Relaxed structures from a DFT study of gaseous Si2F6; name: hexafluorodisilane

They can include metastable forms and fragments. An ion may have rearranged or come apart. Learned potentials proposed many of the starting structures.

The neutral form of the molecule with SMILES F[Si](F)(F)[Si](F)(F)F (6 F and 2 Si atoms, singlet), relaxed in ωB97X-D3(BJ):
8
pbc="F F F"
F -1.713 -1.204 -0.857
Si -1.16 -0.002 0.007
F -1.706 -0.153 1.481
F -1.723 1.345 -0.596
Si 1.16 0.002 -0.006
F 1.716 1.203 0.857
F 1.704 0.153 -1.481
F 1.723 -1.345 0.596

The cation of the molecule with SMILES F[Si](F)(F)[Si](F)(F)F (6 F and 2 Si atoms, charge +1, doublet), relaxed in ωB97X-D3(BJ):
8
pbc="F F F"
F -1.673 -1.195 -0.861
Si -1.356 0.027 0.03
F -1.612 -0.133 1.546
F -1.63 1.42 -0.579
Si 1.356 -0.024 -0.028
F 1.696 1.199 0.853
F 1.599 0.125 -1.547
F 1.62 -1.417 0.586

The anion of the molecule with SMILES F[Si](F)(F)[Si](F)(F)F (6 F and 2 Si atoms, charge -1, doublet), relaxed in ωB97X-D3(BJ):
8
pbc="F F F"
F -1.723 -1.083 -0.901
Si -1.185 0.225 -0.095
F -1.705 -0.014 1.429
F -2.33 1.306 -0.581
Si 1.185 -0.228 0.096
F 1.717 1.084 0.901
F 1.702 0.011 -1.429
F 2.338 -1.301 0.581

The neutral form of the molecule with SMILES F[Si](F)[Si](F)(F)F (5 F and 2 Si atoms, doublet), relaxed in ωB97X-D3(BJ):
7
pbc="F F F"
F 1.998 1.323 0.088
Si 1.426 -0.119 -0.298
F 1.457 -0.225 -1.892
Si -0.822 -0.208 0.387
F -1.748 0.905 -0.252
F -0.888 -0.056 1.96
F -1.423 -1.621 0.006

The cation of the molecule with SMILES F[Si](F)[Si](F)(F)F (5 F and 2 Si atoms, charge +1, singlet), relaxed in ωB97X-D3(BJ):
7
pbc="F F F"
F 1.469 0.191 -1.985
Si 1.16 0.282 -0.478
F 2.352 0.732 0.389
Si -0.996 -0.24 0.417
F -1.922 0.841 -0.202
F -0.804 -0.123 1.952
F -1.259 -1.682 -0.094

The anion of the molecule with SMILES F[Si](F)[Si](F)(F)F (5 F and 2 Si atoms, charge -1, singlet), relaxed in ωB97X-D3(BJ):
7
pbc="F F F"
F 2.147 0.924 -0.177
Si 1.541 -0.631 -0.32
F 1.17 -0.597 -1.953
Si -0.719 -0.018 0.413
F -1.518 1.249 -0.215
F -0.813 0.289 2.008
F -1.807 -1.215 0.244
